Relaxed structures from a DFT study of SiHCH2CHCH2 adsorbed on Ni-terminated δ-Ni2Si(100) (axes b < a < c)

They can include metastable forms and reference structures, such as a clean host or a free molecule. Learned potentials proposed many of the starting structures, and made any amorphous part.

A slab (C3H6Ni48Si25), relaxed in rev-vdW-DF2 with the first 32 atoms held:
82
Lattice="10.2355 0 0 -0.551 10.2207 0 0 0 22.5" pbc="T T F"
Ni 0.311 1.679 6
Ni 7.85 4.234 6
Ni 5.154 6.789 6
Ni 2.457 9.344 6
Ni 4.737 0.949 6.646
Ni 2.041 3.504 6.646
Ni 9.58 6.059 6.646
Ni 6.883 8.614 6.646
Si 9.008 0.055 6.872
Si 6.311 2.61 6.872
Si 3.615 5.165 6.872
Si 0.918 7.72 6.872
Si 2.542 1.332 7.232
Si -0.155 3.887 7.232
Si 7.384 6.443 7.232
Si 4.687 8.998 7.232
Ni 8.507 2.226 7.459
Ni 5.81 4.782 7.459
Ni 3.114 7.337 7.459
Ni 0.417 9.892 7.459
Ni 6.777 0.401 8.104
Ni 4.081 2.956 8.104
Ni 1.384 5.511 8.104
Ni 8.923 8.067 8.104
Ni 0.762 2.154 8.508
Ni 8.3 4.709 8.508
Ni 5.604 7.264 8.508
Ni 2.907 9.819 8.508
Ni 9.268 0.329 9.154
Ni 6.571 2.884 9.154
Ni 3.874 5.439 9.154
Ni 1.178 7.994 9.154
Si 4.998 1.227 9.308
Si 2.297 3.782 9.349
Si 9.843 6.334 9.344
Si 7.154 8.889 9.344
Si 0.667 10.16 9.688
Si 8.738 2.449 9.806
Si 6.049 5.031 9.789
Si 3.334 7.581 9.797
Ni 2.778 1.586 9.921
Ni 0.069 4.123 9.933
Ni 7.643 6.712 9.927
Ni 4.927 9.243 9.898
Ni 4.483 3.414 10.526
Ni 1.803 5.928 10.523
Ni 7.17 0.841 10.591
Ni 9.454 8.626 10.642
Ni 5.206 6.832 11.037
Ni 0.321 1.541 11.108
Ni 7.884 4.26 11.052
Ni 2.321 9.349 11.082
Ni 4.655 0.851 11.523
Ni 1.986 3.465 11.576
Ni 9.553 6.043 11.567
Ni 6.883 8.614 11.573
Si 6.253 2.561 12.105
Si 2.441 1.31 12.208
Ni 5.762 4.761 12.233
Ni 3.084 7.276 12.204
Si 0.852 7.676 12.213
Si 4.67 8.923 12.195
Ni 8.473 2.179 12.261
Si -0.196 3.856 12.259
Si 3.518 5.055 12.302
Si 7.366 6.431 12.252
Si 8.435 10.193 12.263
Ni 4.058 2.84 12.882
Ni 1.318 5.481 12.883
Ni 8.893 8.014 12.945
Ni 0.459 9.873 12.868
Ni 6.683 0.335 12.999
Si 4.662 0.958 13.915
H 6.175 0.655 14.535
C 1.97 0.253 14.694
H 1.726 1.312 14.849
H 3.048 9.043 14.75
C 0.365 9.549 14.88
C 2.869 10.116 14.936
H 0.607 8.521 15.165
H 9.63 9.915 15.225
H 3.648 0.078 16.004

A slab (C3H6Ni48Si25), relaxed in rev-vdW-DF2 with the first 32 atoms held:
82
Lattice="10.2355 0 0 -0.551 10.2207 0 0 0 22.5" pbc="T T F"
Ni 0.311 1.679 6
Ni 7.85 4.234 6
Ni 5.154 6.789 6
Ni 2.457 9.344 6
Ni 4.737 0.949 6.646
Ni 2.041 3.504 6.646
Ni 9.58 6.059 6.646
Ni 6.883 8.614 6.646
Si 9.008 0.055 6.872
Si 6.311 2.61 6.872
Si 3.615 5.165 6.872
Si 0.918 7.72 6.872
Si 2.542 1.332 7.232
Si -0.155 3.887 7.232
Si 7.384 6.443 7.232
Si 4.687 8.998 7.232
Ni 8.507 2.226 7.459
Ni 5.81 4.782 7.459
Ni 3.114 7.337 7.459
Ni 0.417 9.892 7.459
Ni 6.777 0.401 8.104
Ni 4.081 2.956 8.104
Ni 1.384 5.511 8.104
Ni 8.923 8.067 8.104
Ni 0.762 2.154 8.508
Ni 8.3 4.709 8.508
Ni 5.604 7.264 8.508
Ni 2.907 9.819 8.508
Ni 9.268 0.329 9.154
Ni 6.571 2.884 9.154
Ni 3.874 5.439 9.154
Ni 1.178 7.994 9.154
Si 4.986 1.232 9.326
Si 7.131 8.873 9.268
Si 2.296 3.781 9.358
Si 9.85 6.314 9.355
Si 8.746 2.492 9.742
Si 6.044 5.022 9.802
Si 3.342 7.58 9.787
Si 0.659 10.129 9.775
Ni 2.777 1.586 9.94
Ni 7.62 6.679 9.908
Ni 4.927 9.262 9.897
Ni 0.083 4.134 9.965
Ni 4.491 3.425 10.538
Ni 1.814 5.95 10.537
Ni 7.19 0.927 10.588
Ni 9.39 8.421 10.578
Ni 0.328 1.735 11.015
Ni 2.515 9.394 11.034
Ni 7.892 4.171 11.103
Ni 5.17 6.84 11.068
Ni 6.847 8.618 11.485
Ni 4.741 0.944 11.56
Ni 2.027 3.48 11.593
Ni 9.518 6.033 11.6
Si 9.02 0.013 11.729
Si 6.275 2.565 12.216
Ni 5.791 4.783 12.239
Si 7.355 6.476 12.219
Ni 3.057 7.32 12.244
Si 4.643 8.982 12.216
Ni 0.429 9.875 12.208
Si 2.552 1.327 12.278
Si -0.172 3.854 12.312
Si 3.55 5.104 12.29
Si 0.809 7.638 12.256
Ni 8.534 2.143 12.488
Ni 4.075 2.928 12.897
Ni 1.343 5.476 12.886
Ni 6.692 0.327 12.981
Ni 8.826 8.194 13.032
Si 8.611 0.537 14.066
H 7.028 0.007 14.499
C 8.328 7.552 14.938
H 8.59 6.496 15.025
C 9.332 8.518 15.048
H 7.284 7.805 15.145
H 0.131 8.176 15.149
H 0.34 0.289 15.533
C 9.076 9.958 15.452
H 8.551 10.032 16.42

A slab (C3H6Ni48Si25), relaxed in rev-vdW-DF2 with the first 32 atoms held:
82
Lattice="10.2355 0 0 -0.551 10.2207 0 0 0 22.5" pbc="T T F"
Ni 0.311 1.679 6
Ni 7.85 4.234 6
Ni 5.154 6.789 6
Ni 2.457 9.344 6
Ni 4.737 0.949 6.646
Ni 2.041 3.504 6.646
Ni 9.58 6.059 6.646
Ni 6.883 8.614 6.646
Si 9.008 0.055 6.872
Si 6.311 2.61 6.872
Si 3.615 5.165 6.872
Si 0.918 7.72 6.872
Si 2.542 1.332 7.232
Si -0.155 3.887 7.232
Si 7.384 6.443 7.232
Si 4.687 8.998 7.232
Ni 8.507 2.226 7.459
Ni 5.81 4.782 7.459
Ni 3.114 7.337 7.459
Ni 0.417 9.892 7.459
Ni 6.777 0.401 8.104
Ni 4.081 2.956 8.104
Ni 1.384 5.511 8.104
Ni 8.923 8.067 8.104
Ni 0.762 2.154 8.508
Ni 8.3 4.709 8.508
Ni 5.604 7.264 8.508
Ni 2.907 9.819 8.508
Ni 9.268 0.329 9.154
Ni 6.571 2.884 9.154
Ni 3.874 5.439 9.154
Ni 1.178 7.994 9.154
Si 2.298 3.766 9.307
Si 9.83 6.342 9.337
Si 5.005 1.214 9.354
Si 7.141 8.892 9.363
Si 8.728 2.475 9.8
Si 6.054 5.032 9.763
Si 3.341 7.584 9.77
Si 0.649 10.13 9.794
Ni 2.787 1.571 9.919
Ni 0.075 4.142 9.904
Ni 7.62 6.695 9.945
Ni 4.922 9.246 9.954
Ni 7.208 0.842 10.537
Ni 4.577 3.397 10.54
Ni 9.331 8.521 10.531
Ni 1.768 5.996 10.594
Ni 5.21 6.834 10.97
Ni 0.316 1.685 11.055
Ni 7.81 4.277 11.082
Ni 2.496 9.341 11.056
Ni 1.96 3.43 11.521
Ni 4.714 0.934 11.588
Ni 9.566 6.024 11.567
Ni 6.864 8.599 11.597
Si 3.504 5.045 11.91
Ni 8.465 2.208 12.244
Si -0.191 3.878 12.222
Si 0.885 7.626 12.246
Ni 0.393 9.842 12.236
Si 2.523 1.291 12.252
Si 6.225 2.585 12.303
Si 7.379 6.423 12.291
Ni 3.171 7.276 12.298
Si 4.67 8.996 12.307
Si 8.39 10.212 12.311
Ni 5.721 4.839 12.383
Ni 6.74 0.394 12.898
Ni 3.993 2.942 12.87
Ni 8.913 8.025 12.88
Ni 1.407 5.443 13.011
Si 4.627 6.286 13.851
H 5.565 7.264 14.511
C 1.042 4.86 14.968
C 2.057 5.813 15.014
H 1.281 3.801 15.095
H 0.008 5.15 15.165
C 3.513 5.51 15.231
H 1.772 6.858 15.171
H 3.685 4.42 15.268
H 3.838 5.93 16.201

A slab (C3H6Ni48Si25), relaxed in rev-vdW-DF2 with the first 32 atoms held:
82
Lattice="10.2355 0 0 -0.551 10.2207 0 0 0 22.5" pbc="T T F"
Ni 0.311 1.679 6
Ni 7.85 4.234 6
Ni 5.154 6.789 6
Ni 2.457 9.344 6
Ni 4.737 0.949 6.646
Ni 2.041 3.504 6.646
Ni 9.58 6.059 6.646
Ni 6.883 8.614 6.646
Si 9.008 0.055 6.872
Si 6.311 2.61 6.872
Si 3.615 5.165 6.872
Si 0.918 7.72 6.872
Si 2.542 1.332 7.232
Si -0.155 3.887 7.232
Si 7.384 6.443 7.232
Si 4.687 8.998 7.232
Ni 8.507 2.226 7.459
Ni 5.81 4.782 7.459
Ni 3.114 7.337 7.459
Ni 0.417 9.892 7.459
Ni 6.777 0.401 8.104
Ni 4.081 2.956 8.104
Ni 1.384 5.511 8.104
Ni 8.923 8.067 8.104
Ni 0.762 2.154 8.508
Ni 8.3 4.709 8.508
Ni 5.604 7.264 8.508
Ni 2.907 9.819 8.508
Ni 9.268 0.329 9.154
Ni 6.571 2.884 9.154
Ni 3.874 5.439 9.154
Ni 1.178 7.994 9.154
Si 5.011 1.222 9.315
Si 9.836 6.337 9.322
Si 2.297 3.792 9.366
Si 7.145 8.889 9.354
Si 0.675 10.143 9.727
Si 8.74 2.478 9.773
Si 6.033 5.007 9.812
Si 3.341 7.583 9.791
Ni 2.794 1.589 9.883
Ni 0.064 4.14 9.94
Ni 7.623 6.696 9.923
Ni 4.927 9.25 9.927
Ni 1.803 5.947 10.522
Ni 7.241 0.895 10.572
Ni 4.459 3.387 10.614
Ni 9.413 8.604 10.594
Ni 0.33 1.634 10.969
Ni 5.177 6.803 11.038
Ni 7.864 4.192 11.09
Ni 2.4 9.364 11.089
Ni 4.769 0.934 11.536
Ni 9.534 6.104 11.543
Ni 1.94 3.438 11.592
Ni 6.817 8.547 11.575
Si 2.618 1.263 12.142
Ni 3.088 7.283 12.225
Si 0.851 7.695 12.247
Si 8.315 10.147 12.185
Si 6.282 2.535 12.306
Si 9.974 3.996 12.259
Ni 5.746 4.736 12.259
Si 3.503 5.047 12.256
Si 7.349 6.393 12.258
Si 4.639 8.981 12.258
Ni 8.583 2.167 12.435
Ni 0.37 9.93 12.549
Ni 6.732 0.338 12.917
Ni 1.321 5.519 12.863
Ni 8.852 8.023 12.92
Ni 3.997 2.887 13.045
Si 0.404 1.762 13.404
H 0.056 10.195 14.029
C 2.936 2.191 14.81
H 3.231 1.141 14.924
C 1.45 2.45 14.891
H 1.243 3.531 14.961
C 3.906 3.168 15.067
H 3.601 4.191 15.305
H 4.899 2.873 15.412
H 1.05 1.966 15.801

A slab (C3H6Ni48Si25), relaxed in rev-vdW-DF2 with the first 32 atoms held:
82
Lattice="10.2355 0 0 -0.551 10.2207 0 0 0 22.5" pbc="T T F"
Ni 0.311 1.679 6
Ni 7.85 4.234 6
Ni 5.154 6.789 6
Ni 2.457 9.344 6
Ni 4.737 0.949 6.646
Ni 2.041 3.504 6.646
Ni 9.58 6.059 6.646
Ni 6.883 8.614 6.646
Si 9.008 0.055 6.872
Si 6.311 2.61 6.872
Si 3.615 5.165 6.872
Si 0.918 7.72 6.872
Si 2.542 1.332 7.232
Si -0.155 3.887 7.232
Si 7.384 6.443 7.232
Si 4.687 8.998 7.232
Ni 8.507 2.226 7.459
Ni 5.81 4.782 7.459
Ni 3.114 7.337 7.459
Ni 0.417 9.892 7.459
Ni 6.777 0.401 8.104
Ni 4.081 2.956 8.104
Ni 1.384 5.511 8.104
Ni 8.923 8.067 8.104
Ni 0.762 2.154 8.508
Ni 8.3 4.709 8.508
Ni 5.604 7.264 8.508
Ni 2.907 9.819 8.508
Ni 9.268 0.329 9.154
Ni 6.571 2.884 9.154
Ni 3.874 5.439 9.154
Ni 1.178 7.994 9.154
Si 2.311 3.772 9.345
Si 9.829 6.33 9.303
Si 4.999 1.222 9.362
Si 7.134 8.895 9.354
Si 8.744 2.46 9.803
Si 6.034 5.025 9.794
Si 3.347 7.575 9.77
Si 0.653 10.147 9.761
Ni 2.779 1.584 9.945
Ni 0.086 4.129 9.904
Ni 7.611 6.7 9.916
Ni 4.921 9.245 9.955
Ni 7.193 0.855 10.536
Ni 4.51 3.386 10.532
Ni 9.342 8.583 10.543
Ni 1.843 5.919 10.599
Ni 5.164 6.832 11.042
Ni 2.494 9.409 10.968
Ni 0.358 1.627 11.091
Ni 7.851 4.24 11.057
Ni 9.506 5.977 11.513
Ni 4.724 0.929 11.594
Ni 2.004 3.489 11.577
Ni 6.873 8.593 11.589
Si 0.805 7.598 11.933
Ni 8.488 2.179 12.243
Si -0.171 3.846 12.212
Ni 5.75 4.756 12.235
Si 7.335 6.421 12.245
Si 2.521 1.319 12.287
Si 6.249 2.543 12.31
Si 3.509 5.126 12.288
Ni 3.069 7.387 12.266
Si 4.692 8.985 12.31
Si 8.442 10.185 12.314
Ni 0.482 9.791 12.41
Ni 6.774 0.367 12.9
Ni 4.04 2.937 12.884
Ni 8.908 7.975 12.878
Ni 1.292 5.516 13.013
Si 2.046 8.78 13.833
H 2.935 9.817 14.473
H -0.3 6.466 14.9
C 1.339 5.102 15.033
C 0.793 6.379 14.95
H 0.695 4.228 15.148
C 1.536 7.633 15.293
H 2.375 4.977 15.361
H 2.495 7.386 15.782
H 0.947 8.241 16.002
